Relaxed structures from a DFT study of a Si vacancy near the interface of SiO2 on the polar faces of 4H-SiC (model 4)

They can include metastable forms and reference structures, such as a clean host or a free molecule. Learned potentials proposed many of the starting structures, and made any amorphous part.

A periodic cell (C92H8O62Si117, charge +2), relaxed in r2SCAN:
279
Lattice="11.0972 0 0 -0.4268 11.089 0 -0.2095 -0.4619 25.8273" pbc="T T T"
C 10.272 9.223 0.61
C 1.681 0.408 0.73
C 6.737 1.918 0.691
C 0.765 3.337 0.722
C 8.903 4.115 0.655
C 7.212 9.954 0.711
C 4.218 10.677 0.748
C 9.752 1.081 0.787
C 3.791 2.593 0.823
C 5.944 4.724 0.807
C 2.95 5.545 0.776
C -0.056 6.314 0.833
C 8.089 7.046 0.837
C 5.094 7.733 0.818
C 2.226 8.565 0.777
Si 6.355 0.157 1.253
Si 0.364 1.613 1.343
Si 8.47 2.362 1.307
Si 2.487 3.825 1.345
Si 4.656 6.006 1.35
Si 1.688 6.8 1.294
Si 0.867 9.772 1.305
Si 8.966 10.401 1.33
Si 3.394 0.861 1.36
Si 10.597 4.581 1.351
Si 7.653 5.305 1.372
Si 9.783 7.586 1.395
Si 6.784 8.232 1.385
Si 5.472 3.064 1.509
Si 3.888 8.981 1.498
C 6.4 0.126 3.198
C 0.377 1.571 3.233
C 8.506 2.31 3.223
C 2.491 3.823 3.249
C 10.601 4.599 3.247
C 1.645 6.84 3.21
C 3.399 0.853 3.25
C 5.5 3.062 3.346
C 7.651 5.297 3.267
C 4.655 6.019 3.258
C 6.768 8.248 3.274
C 3.839 9.007 3.334
C 9.054 10.269 3.321
C 9.776 7.758 3.351
Si 1.706 0.417 3.86
Si 9.78 1.056 3.888
Si 6.802 1.835 3.898
Si 3.779 2.596 3.913
Si 0.788 3.345 3.879
Si 8.919 4.048 3.889
Si 5.932 4.801 3.917
Si 2.936 5.549 3.868
Si -0.06 6.346 3.891
Si 8.021 7.024 3.915
Si 5.084 7.728 3.924
Si 2.155 8.493 3.88
Si 7.181 9.951 3.893
Si 4.269 10.736 3.904
C 9.765 9.117 4.032
C 10.116 9.223 5.511
C 1.629 0.332 5.718
C 0.776 3.316 5.75
C 2.916 5.545 5.743
C -0.07 6.271 5.75
C 2.036 8.527 5.729
C 9.737 1.107 5.752
C 6.773 1.836 5.777
C 3.766 2.574 5.776
C 8.897 4.05 5.766
C 5.915 4.795 5.784
C 8.031 7.008 5.775
C 5.057 7.754 5.786
C 7.178 9.981 5.762
C 4.217 10.726 5.772
Si 0.322 8 6.331
Si 10.57 10.954 6.328
Si 8.037 0.612 6.423
Si 5.064 1.354 6.424
Si 2.056 2.097 6.39
Si 10.172 2.826 6.413
Si 7.195 3.56 6.424
Si 4.2 4.305 6.398
Si 1.213 5.04 6.387
Si 9.317 5.769 6.403
Si 6.32 6.51 6.43
Si 3.343 7.259 6.392
Si 8.413 8.729 6.393
Si 5.475 9.484 6.428
Si 2.505 10.232 6.395
C 11.02 -0.14 8.226
C 0.334 8.02 8.228
C 8.038 0.607 8.304
C 5.06 1.345 8.306
C 2.055 2.092 8.265
C 10.171 2.816 8.301
C 7.193 3.561 8.31
C 4.199 4.3 8.268
C 1.207 5.042 8.257
C 9.313 5.774 8.277
C 6.317 6.52 8.298
C 3.335 7.267 8.266
C 8.465 8.745 8.264
C 5.483 9.484 8.31
C 2.499 10.228 8.268
Si 1.637 0.37 8.884
Si 9.741 1.087 8.935
Si 3.771 2.577 8.904
Si 0.777 3.329 8.924
Si 8.902 4.053 8.949
Si 5.899 4.786 8.927
Si 2.917 5.525 8.889
Si -0.074 6.272 8.881
Si 8.026 7.006 8.902
Si 5.04 7.761 8.934
Si 2.058 8.502 8.886
Si 10.166 9.248 8.894
Si 7.191 9.98 8.948
Si 6.764 1.841 8.956
Si 4.2 10.71 8.951
C 1.642 0.388 10.748
C 2.924 5.513 10.746
C -0.065 6.273 10.748
C 9.737 1.085 10.835
C 6.766 1.84 10.841
C 3.775 2.572 10.767
C 0.779 3.338 10.809
C 8.909 4.062 10.841
C 5.894 4.782 10.798
C 8.021 7.013 10.759
C 5.038 7.761 10.815
C 2.061 8.493 10.757
C 10.17 9.254 10.762
C 7.195 9.976 10.838
C 4.196 10.701 10.844
Si 9.747 7.511 11.333
Si 3.349 0.876 11.438
Si 0.353 1.604 11.415
Si 2.509 3.786 11.422
Si 7.597 5.284 11.427
Si 4.609 6.023 11.408
Si 1.652 6.748 11.359
Si 6.759 8.249 11.441
Si 0.794 9.753 11.361
Si 6.337 0.117 11.492
Si 8.473 2.341 11.498
Si 5.455 3.055 11.456
Si 10.614 4.583 11.5
Si 3.742 8.973 11.489
Si 8.901 10.443 11.524
C 9.741 7.508 13.146
C 1.688 6.694 13.196
C 0.837 9.8 13.198
C 0.34 1.609 13.267
C 2.623 3.667 13.319
C 7.56 5.273 13.303
C 4.59 6.026 13.272
C 6.768 8.241 13.326
C 6.337 0.118 13.385
C 3.389 1.026 13.353
C 8.455 2.354 13.415
C 5.302 3.009 13.367
C 10.643 4.606 13.499
C 3.724 8.973 13.458
C 8.91 10.413 13.543
C 3.765 2.573 13.786
Si 8.091 7.012 13.833
Si 1.656 0.418 13.875
Si 5.804 4.772 13.908
Si 2.922 5.459 13.889
Si -0.006 6.478 13.943
Si 5.078 7.704 13.943
Si 1.892 8.424 13.936
Si 10.34 9.103 13.946
Si 9.771 1.106 14.012
Si 6.722 1.858 14.021
Si 0.851 3.282 13.971
Si 8.856 4.11 14.031
Si 4.178 10.752 13.987
Si 7.126 9.936 14.075
H 3.746 2.586 14.879
C 0.372 8.013 15.156
O 8.428 6.974 15.44
O 1.483 0.439 15.518
O 5.637 4.893 15.533
O 2.795 5.43 15.517
O 10.046 1.21 15.641
O 6.915 1.919 15.645
O 0.876 3.014 15.611
O 5.355 7.497 15.554
O 4.239 10.664 15.627
O 8.599 4.347 15.652
O 6.753 9.86 15.698
Si 0.461 1.534 16.188
H 0.374 8.069 16.238
Si 8.445 5.741 16.504
Si 5.593 6.2 16.52
Si 5.44 10.209 16.632
Si 2.878 5.49 17.132
Si 6.714 1.852 17.249
O 7.029 6.015 17.302
O 9.77 5.742 17.415
O 1.427 6.101 17.547
O 4.286 6.263 17.481
O 6.24 0.359 17.589
O 5.514 2.873 17.586
O 0.571 1.448 17.772
O 4.875 9.184 17.777
O 3.177 4.104 17.917
O 8.012 2.035 18.217
Si -0.039 6.208 18.253
O -0.366 7.762 18.603
Si 4.461 3.437 18.667
Si 0.241 0.877 19.243
O 10.492 10.385 19.168
Si 4.587 9.608 19.33
O 3.942 -0.274 19.476
O 3.763 2.285 19.513
O 0.036 5.236 19.571
Si -0.017 8.955 19.635
O 5.386 4.321 19.693
O 10.123 1.791 19.82
Si 8.504 1.982 19.777
O 1.586 9.005 19.768
O 5.961 9.979 20.045
O 1.591 0.938 20.139
Si 3.211 0.962 20.202
O 4.032 8.352 20.203
O 2.246 6.461 20.256
O 7.927 3.389 20.392
Si 2.531 8.017 20.629
O 7.96 0.768 20.728
Si 1.079 5.444 20.769
Si 6.444 3.894 20.856
O 8.27 9.28 20.977
O -0.498 8.492 21.121
Si 7.081 10.356 21.098
O 1.811 4.146 21.421
O 5.826 2.595 21.6
O 8.592 6.748 21.748
O 3.655 1.07 21.776
Si 9.174 8.256 21.816
O 6.551 5.136 21.894
O 0.395 6.161 22.059
O 2.152 8.208 22.22
Si 4.589 2.155 22.512
O 6.594 10.101 22.64
Si 7.496 6.107 22.757
Si 2.47 4.365 22.901
O 3.813 3.507 22.962
Si 1.406 7.006 23.027
O 2.632 5.944 23.319
O 6.663 7.388 23.405
O 9.22 8.54 23.442
Si 6.3 8.961 23.749
O 5.22 1.538 23.893
O 8.236 5.188 23.924
O 4.69 9.046 23.986
O 0.976 1.424 24.137
O 7.684 2.542 24.059
O 10.142 3.287 24.1
O 1.521 3.911 24.113
O 0.02 10.042 24.101
O 3.002 -0.315 24.162
O 0.377 7.444 24.218
Si 10.422 8.657 24.519
Si 8.665 3.741 24.575
Si 1.497 0.008 24.677
Si 0.485 2.859 24.692
Si 6.293 2.274 24.849
Si 3.508 9.654 24.875
O 7.106 9.462 25.088
O 5.766 3.836 25.224
O 2.47 8.373 25.224
H 9.52 0.55 25.514
H 2.769 5.095 25.512
H 3.651 2.149 25.556
H -0.345 5.89 25.566
H 7.897 6.592 25.57
H 4.834 7.281 25.551

A periodic cell (C92H8O62Si117, charge +1, net moment 1 μB), relaxed in r2SCAN:
279
Lattice="11.0972 0 0 -0.4268 11.089 0 -0.2095 -0.4619 25.8273" pbc="T T T"
C 10.275 9.225 0.621
C 1.685 0.412 0.727
C 6.739 1.92 0.693
C 0.77 3.34 0.722
C 8.905 4.118 0.656
C 7.219 9.96 0.718
C 4.22 10.679 0.747
C 9.756 1.089 0.776
C 3.794 2.596 0.825
C 5.948 4.726 0.811
C 2.956 5.548 0.779
C -0.049 6.312 0.824
C 8.096 7.048 0.84
C 5.102 7.737 0.821
C 2.227 8.57 0.778
Si 6.357 0.156 1.264
Si 0.366 1.615 1.345
Si 8.475 2.363 1.31
Si 2.491 3.828 1.349
Si 1.69 6.803 1.297
Si 0.872 9.778 1.334
Si 3.394 0.863 1.363
Si 10.601 4.585 1.354
Si 7.655 5.31 1.382
Si 4.661 6.011 1.357
Si 9.794 7.58 1.415
Si 6.794 8.236 1.396
Si 8.974 10.414 1.35
Si 5.474 3.066 1.514
Si 3.89 8.981 1.502
C 6.389 0.127 3.203
C 0.378 1.576 3.233
C 8.505 2.311 3.223
C 10.602 4.596 3.247
C 1.65 6.838 3.212
C 3.393 0.853 3.252
C 5.497 3.061 3.349
C 2.493 3.826 3.251
C 7.643 5.292 3.272
C 4.658 6.021 3.262
C 9.761 7.715 3.349
C 6.77 8.249 3.28
C 3.837 9.008 3.337
C 9.021 10.296 3.315
Si 1.697 0.406 3.852
Si 9.778 1.041 3.875
Si 6.801 1.831 3.895
Si 3.776 2.594 3.912
Si 0.787 3.344 3.877
Si 8.915 4.049 3.886
Si 5.935 4.801 3.916
Si 2.937 5.554 3.868
Si -0.07 6.356 3.881
Si 8.051 7.031 3.908
Si 5.093 7.734 3.925
Si 2.151 8.492 3.881
Si 7.211 9.96 3.884
Si 4.268 10.739 3.902
C 9.795 9.122 4.041
C 10.102 9.217 5.577
C 1.631 0.333 5.716
C 2.916 5.545 5.746
C -0.069 6.279 5.75
C 2.039 8.525 5.731
C 9.742 1.1 5.751
C 6.775 1.835 5.778
C 3.766 2.574 5.778
C 0.776 3.317 5.75
C 8.899 4.049 5.767
C 5.914 4.795 5.787
C 8.029 7.008 5.78
C 5.056 7.753 5.79
C 7.177 9.979 5.766
C 4.217 10.726 5.774
Si 0.314 8.019 6.334
Si 10.573 10.932 6.33
Si 8.042 0.604 6.416
Si 5.066 1.352 6.42
Si 2.054 2.093 6.383
Si 10.172 2.819 6.405
Si 7.197 3.56 6.419
Si 4.2 4.306 6.395
Si 1.208 5.046 6.381
Si 9.316 5.776 6.396
Si 6.326 6.514 6.425
Si 3.342 7.262 6.388
Si 8.439 8.736 6.392
Si 5.483 9.485 6.421
Si 2.504 10.232 6.389
C 11.019 -0.14 8.235
C 0.334 8.019 8.239
C 8.038 0.605 8.306
C 5.06 1.344 8.307
C 2.054 2.091 8.264
C 10.17 2.815 8.301
C 7.193 3.561 8.311
C 4.198 4.299 8.269
C 1.206 5.042 8.258
C 9.312 5.775 8.28
C 6.314 6.518 8.3
C 3.333 7.266 8.268
C 8.455 8.742 8.279
C 5.481 9.484 8.311
C 2.497 10.228 8.27
Si 1.633 0.369 8.882
Si 9.741 1.085 8.931
Si 3.77 2.576 8.899
Si 0.776 3.328 8.917
Si 8.902 4.054 8.943
Si 5.899 4.787 8.922
Si 2.915 5.525 8.884
Si -0.075 6.273 8.878
Si 8.024 7.01 8.902
Si 5.039 7.76 8.928
Si 2.055 8.501 8.884
Si 10.158 9.246 8.893
Si 7.191 9.976 8.947
Si 4.199 10.709 8.945
Si 6.765 1.839 8.951
C 2.922 5.513 10.746
C 1.642 0.387 10.751
C 9.735 1.085 10.838
C 6.764 1.839 10.843
C 3.773 2.572 10.767
C 0.778 3.337 10.809
C 8.907 4.061 10.842
C 5.893 4.781 10.799
C -0.066 6.272 10.751
C 8.019 7.009 10.765
C 5.037 7.761 10.817
C 2.061 8.493 10.761
C 10.168 9.253 10.768
C 7.192 9.977 10.844
C 4.194 10.702 10.846
Si 9.745 7.51 11.333
Si 3.348 0.876 11.435
Si 0.352 1.603 11.413
Si 2.508 3.785 11.418
Si 7.596 5.283 11.425
Si 4.608 6.023 11.405
Si 1.65 6.748 11.356
Si 6.758 8.248 11.44
Si 0.792 9.752 11.36
Si 6.335 0.116 11.49
Si 8.472 2.34 11.495
Si 5.453 3.055 11.452
Si 10.613 4.582 11.495
Si 3.741 8.973 11.486
Si 8.899 10.443 11.521
C 9.74 7.507 13.149
C 1.687 6.694 13.197
C 0.836 9.799 13.2
C 0.339 1.609 13.269
C 2.621 3.667 13.318
C 7.559 5.271 13.306
C 4.59 6.026 13.273
C 6.767 8.241 13.329
C 6.335 0.118 13.387
C 3.388 1.026 13.354
C 8.454 2.354 13.416
C 5.301 3.009 13.367
C 10.642 4.605 13.501
C 3.723 8.973 13.46
C 8.908 10.413 13.548
C 3.763 2.573 13.787
Si 8.089 7.012 13.832
Si 1.655 0.417 13.873
Si 5.803 4.771 13.905
Si 2.921 5.459 13.885
Si -0.007 6.477 13.942
Si 5.076 7.704 13.941
Si 1.891 8.424 13.935
Si 10.339 9.103 13.947
Si 9.769 1.106 14.011
Si 6.721 1.858 14.017
Si 0.85 3.282 13.969
Si 8.855 4.11 14.03
Si 4.176 10.752 13.985
Si 7.124 9.936 14.074
H 3.744 2.587 14.88
C 0.372 8.012 15.158
O 8.424 6.975 15.443
O 1.483 0.44 15.519
O 5.636 4.892 15.533
O 2.796 5.43 15.516
O 10.044 1.211 15.642
O 6.913 1.919 15.645
O 0.877 3.016 15.612
O 5.352 7.497 15.555
O 4.234 10.666 15.628
O 8.601 4.347 15.655
O 6.75 9.861 15.7
Si 0.46 1.535 16.185
H 0.374 8.069 16.24
Si 8.444 5.742 16.503
Si 5.591 6.2 16.517
Si 5.436 10.211 16.631
Si 2.878 5.49 17.129
Si 6.714 1.852 17.247
O 7.027 6.014 17.303
O 9.765 5.745 17.422
O 1.425 6.096 17.545
O 4.285 6.263 17.481
O 6.234 0.361 17.59
O 5.519 2.877 17.588
O 0.57 1.45 17.771
O 4.87 9.187 17.777
O 3.179 4.105 17.915
O 8.014 2.031 18.214
Si -0.039 6.208 18.255
O -0.361 7.763 18.604
Si 4.463 3.44 18.666
Si 0.243 0.877 19.241
O 10.496 10.385 19.166
Si 4.592 9.608 19.333
O 3.953 -0.272 19.489
O 3.764 2.284 19.506
O 0.038 5.238 19.573
Si -0.014 8.956 19.639
O 5.385 4.325 19.692
O 10.121 1.787 19.819
Si 8.501 1.98 19.776
O 1.59 9.009 19.766
O 5.975 9.964 20.038
O 1.595 0.939 20.135
Si 3.214 0.967 20.207
O 2.246 6.465 20.249
O 4.034 8.352 20.203
O 7.926 3.39 20.384
Si 2.532 8.019 20.631
O 7.952 0.769 20.724
Si 1.081 5.449 20.773
Si 6.446 3.899 20.856
O 8.286 9.293 20.983
O -0.493 8.494 21.123
Si 7.084 10.353 21.103
O 1.816 4.152 21.42
O 5.826 2.599 21.594
O 8.595 6.757 21.748
O 3.655 1.085 21.779
Si 9.181 8.264 21.83
O 6.558 5.144 21.887
O 0.398 6.168 22.06
O 2.153 8.21 22.218
Si 4.594 2.165 22.518
O 6.589 10.099 22.637
Si 7.501 6.113 22.761
Si 2.471 4.37 22.904
O 3.821 3.522 22.954
Si 1.406 7.015 23.036
O 2.632 5.95 23.316
O 6.662 7.392 23.399
O 9.224 8.545 23.45
Si 6.295 8.963 23.758
O 5.226 1.546 23.892
O 8.241 5.188 23.916
O 4.684 9.05 23.977
O 0.979 1.425 24.132
O 7.684 2.549 24.057
O 10.145 3.289 24.099
O 1.521 3.909 24.108
O 0.021 10.044 24.102
O 3.001 -0.317 24.158
O 0.374 7.451 24.216
Si 10.421 8.665 24.543
Si 8.669 3.743 24.584
Si 1.498 0.009 24.684
Si 0.486 2.857 24.697
Si 6.298 2.279 24.859
Si 3.506 9.654 24.879
O 7.098 9.466 25.089
O 5.768 3.84 25.224
O 2.473 8.37 25.22
H 9.526 0.566 25.504
H 2.777 5.099 25.515
H 3.652 2.151 25.558
H -0.333 5.88 25.557
H 7.9 6.594 25.574
H 4.84 7.283 25.556

A periodic cell (C92H8O62Si117, net moment 2 μB), relaxed in r2SCAN:
279
Lattice="11.0972 0 0 -0.4268 11.089 0 -0.2095 -0.4619 25.8273" pbc="T T T"
C 10.214 9.211 0.532
C 7.142 9.991 0.621
C 9.714 1.162 0.684
C 6.699 1.947 0.687
C 0.745 3.337 0.741
C 8.878 4.152 0.658
C 4.167 10.682 0.749
C 1.608 0.378 0.756
C 3.752 2.579 0.841
C 5.923 4.742 0.822
C 2.945 5.545 0.796
C -0.052 6.31 0.823
C 5.079 7.762 0.846
C 2.16 8.582 0.823
C 8.079 7.071 0.852
Si 8.901 10.467 1.124
Si 6.302 0.183 1.248
Si 8.431 2.401 1.301
Si 1.683 6.797 1.336
Si 3.321 0.843 1.392
Si 0.313 1.603 1.366
Si 2.466 3.824 1.369
Si 10.585 4.589 1.365
Si 7.634 5.341 1.394
Si 4.648 6.03 1.372
Si 9.798 7.589 1.403
Si 6.79 8.288 1.389
Si 0.742 9.732 1.384
Si 5.431 3.08 1.52
Si 3.839 8.99 1.529
C 6.331 0.181 3.186
C 8.433 2.386 3.211
C 1.686 6.783 3.245
C 3.303 0.824 3.28
C 0.263 1.534 3.254
C 2.466 3.803 3.268
C 10.597 4.572 3.255
C 7.656 5.361 3.281
C 4.68 6.056 3.274
C 9.878 7.701 3.343
C 6.855 8.377 3.274
C 0.641 9.627 3.336
C 5.452 3.096 3.356
C 3.815 9.004 3.361
Si 1.569 0.318 3.896
Si 9.596 1.048 3.885
Si 6.751 1.875 3.887
Si 3.734 2.57 3.919
Si 0.746 3.3 3.882
Si 8.903 4.087 3.887
Si 5.941 4.837 3.92
Si 2.949 5.541 3.878
Si -0.021 6.301 3.882
Si 8.118 7.117 3.901
Si 5.129 7.798 3.921
Si 2.084 8.484 3.913
Si 7.283 10.162 3.871
Si 4.223 10.74 3.902
C 10.493 8.964 4.037
C 10.247 9.2 5.58
C 1.652 0.362 5.769
C 9.747 1.102 5.772
C 6.783 1.848 5.781
C 3.779 2.577 5.791
C 0.789 3.311 5.763
C 8.914 4.059 5.773
C 5.94 4.81 5.793
C 2.949 5.54 5.762
C -0.034 6.272 5.763
C 8.073 7.03 5.774
C 5.101 7.766 5.791
C 2.1 8.495 5.784
C 7.222 10.007 5.766
C 4.237 10.73 5.783
Si 8.519 8.76 6.338
Si 10.614 10.94 6.34
Si 8.058 0.621 6.434
Si 5.078 1.357 6.421
Si 2.071 2.09 6.403
Si 10.189 2.822 6.407
Si 7.214 3.571 6.419
Si 4.226 4.306 6.397
Si 1.238 5.036 6.386
Si 9.351 5.785 6.394
Si 6.368 6.533 6.416
Si 3.385 7.264 6.4
Si 0.394 7.995 6.389
Si 5.521 9.495 6.41
Si 2.523 10.226 6.4
C -0.053 -0.137 8.252
C 8.059 0.617 8.321
C 5.084 1.348 8.315
C 2.081 2.099 8.287
C 10.195 2.82 8.311
C 7.219 3.565 8.316
C 4.23 4.3 8.277
C 1.238 5.039 8.27
C 9.345 5.779 8.284
C 6.354 6.526 8.299
C 3.378 7.261 8.286
C 0.38 8.006 8.284
C 8.507 8.755 8.252
C 5.515 9.488 8.312
C 2.526 10.227 8.289
Si 1.662 0.372 8.888
Si 9.766 1.089 8.936
Si 3.796 2.58 8.905
Si 0.803 3.33 8.926
Si 8.929 4.058 8.943
Si 5.929 4.794 8.918
Si 2.949 5.525 8.89
Si -0.042 6.267 8.893
Si 8.063 7.021 8.887
Si 5.077 7.763 8.928
Si 2.098 8.497 8.9
Si 10.197 9.246 8.898
Si 7.227 9.978 8.933
Si 4.228 10.71 8.945
Si 6.787 1.846 8.954
C 1.668 0.388 10.762
C 9.762 1.087 10.847
C 6.79 1.843 10.848
C 3.801 2.574 10.775
C 0.803 3.338 10.822
C 8.933 4.063 10.847
C 5.921 4.785 10.801
C 2.95 5.511 10.757
C -0.039 6.267 10.767
C 8.051 7.016 10.76
C 5.07 7.763 10.822
C 2.095 8.492 10.778
C 10.198 9.253 10.778
C 7.224 9.976 10.84
C 4.224 10.703 10.851
Si 9.774 7.51 11.337
Si 3.374 0.878 11.436
Si 0.378 1.603 11.42
Si 2.534 3.785 11.424
Si 7.623 5.288 11.42
Si 4.637 6.025 11.404
Si 1.679 6.747 11.364
Si 6.789 8.25 11.437
Si 0.822 9.752 11.366
Si 6.365 0.116 11.484
Si 8.497 2.341 11.495
Si 5.48 3.058 11.452
Si 10.638 4.58 11.503
Si 3.773 8.973 11.489
Si 8.927 10.443 11.521
C 1.712 6.694 13.207
C 9.765 7.507 13.156
C 0.861 9.799 13.21
C 0.362 1.608 13.279
C 2.645 3.665 13.326
C 7.583 5.273 13.303
C 4.615 6.026 13.275
C 6.793 8.24 13.33
C 6.36 0.117 13.383
C 3.41 1.028 13.354
C 8.477 2.353 13.418
C 5.325 3.009 13.368
C 10.664 4.603 13.512
C 3.751 8.973 13.467
C 8.931 10.412 13.556
C 3.788 2.573 13.791
Si 8.114 7.011 13.832
Si 1.68 0.417 13.879
Si 5.828 4.77 13.902
Si 2.947 5.458 13.884
Si 0.017 6.475 13.948
Si 5.103 7.702 13.941
Si 1.917 8.424 13.941
Si 9.791 1.105 14.012
Si 6.742 1.855 14.011
Si 0.874 3.281 13.976
Si 8.876 4.107 14.027
Si 10.363 9.102 13.951
Si 4.198 10.757 13.974
Si 7.144 9.934 14.072
H 3.773 2.584 14.884
C 0.395 8.012 15.165
O 8.44 6.967 15.446
O 1.506 0.442 15.528
O 5.66 4.883 15.533
O 2.824 5.427 15.516
O 10.063 1.21 15.647
O 6.926 1.906 15.641
O 0.897 3.015 15.622
O 5.376 7.487 15.557
O 4.244 10.692 15.618
O 8.604 4.333 15.651
O 6.751 9.853 15.697
Si 0.478 1.534 16.189
H 0.397 8.067 16.247
Si 8.456 5.728 16.497
Si 5.611 6.189 16.517
Si 5.432 10.207 16.617
Si 2.895 5.486 17.126
Si 6.714 1.837 17.237
O 7.045 6.003 17.306
O 9.786 5.716 17.402
O 1.444 6.1 17.534
O 4.307 6.248 17.485
O 6.244 0.344 17.588
O 5.505 2.849 17.573
O 4.818 9.18 17.735
O 0.573 1.445 17.778
O 3.178 4.096 17.909
O 8.012 2.031 18.2
Si -0.025 6.186 18.238
O -0.37 7.733 18.595
Si 4.456 3.415 18.656
O 10.499 10.358 19.142
Si 0.237 0.851 19.238
Si 4.575 9.58 19.301
O 3.951 -0.292 19.501
O 3.743 2.259 19.486
O 0.057 5.195 19.539
Si -0.023 8.927 19.629
O 5.384 4.297 19.675
O 1.582 8.97 19.748
O 10.103 1.744 19.82
Si 8.486 1.962 19.766
O 5.999 9.904 19.932
O 1.585 0.908 20.137
Si 3.206 0.949 20.211
O 2.257 6.425 20.233
O 4.026 8.328 20.182
O 7.926 3.377 20.375
Si 2.526 7.983 20.616
O 7.894 0.757 20.69
Si 6.441 3.876 20.847
Si 1.086 5.41 20.751
O 8.283 9.324 20.982
O 10.577 8.472 21.106
Si 7.038 10.332 21.053
O 1.801 4.112 21.414
O 5.822 2.568 21.568
O 8.534 6.767 21.713
O 3.646 1.08 21.777
Si 9.149 8.261 21.815
O 6.536 5.12 21.873
O 0.38 6.14 22.014
O 2.134 8.175 22.194
Si 4.594 2.159 22.511
O 6.442 10.06 22.539
Si 7.454 6.118 22.744
O 3.836 3.533 22.913
Si 2.46 4.337 22.9
Si 1.375 6.984 23.009
O 2.595 5.919 23.302
O 6.573 7.384 23.347
O 9.183 8.528 23.428
Si 6.153 8.947 23.687
O 5.22 1.562 23.889
O 8.21 5.22 23.906
O 4.548 9.02 23.929
O 7.666 2.586 24.058
O 10.135 3.35 24.11
O 1.545 3.836 24.108
O -0.001 10.011 24.067
O 2.939 -0.296 24.179
O 0.872 1.394 24.158
O 0.332 7.413 24.168
Si 10.393 8.637 24.511
Si 8.649 3.781 24.593
Si 1.427 -0.011 24.718
Si 0.455 2.848 24.721
Si 6.277 2.309 24.865
Si 3.423 9.649 24.894
O 6.932 9.509 24.991
O 5.748 3.869 25.227
O 2.385 8.381 25.25
H 9.517 0.771 25.412
H 2.77 5.089 25.533
H 3.609 2.12 25.575
H -0.298 5.859 25.556
H 7.912 6.619 25.586
H 4.822 7.315 25.579
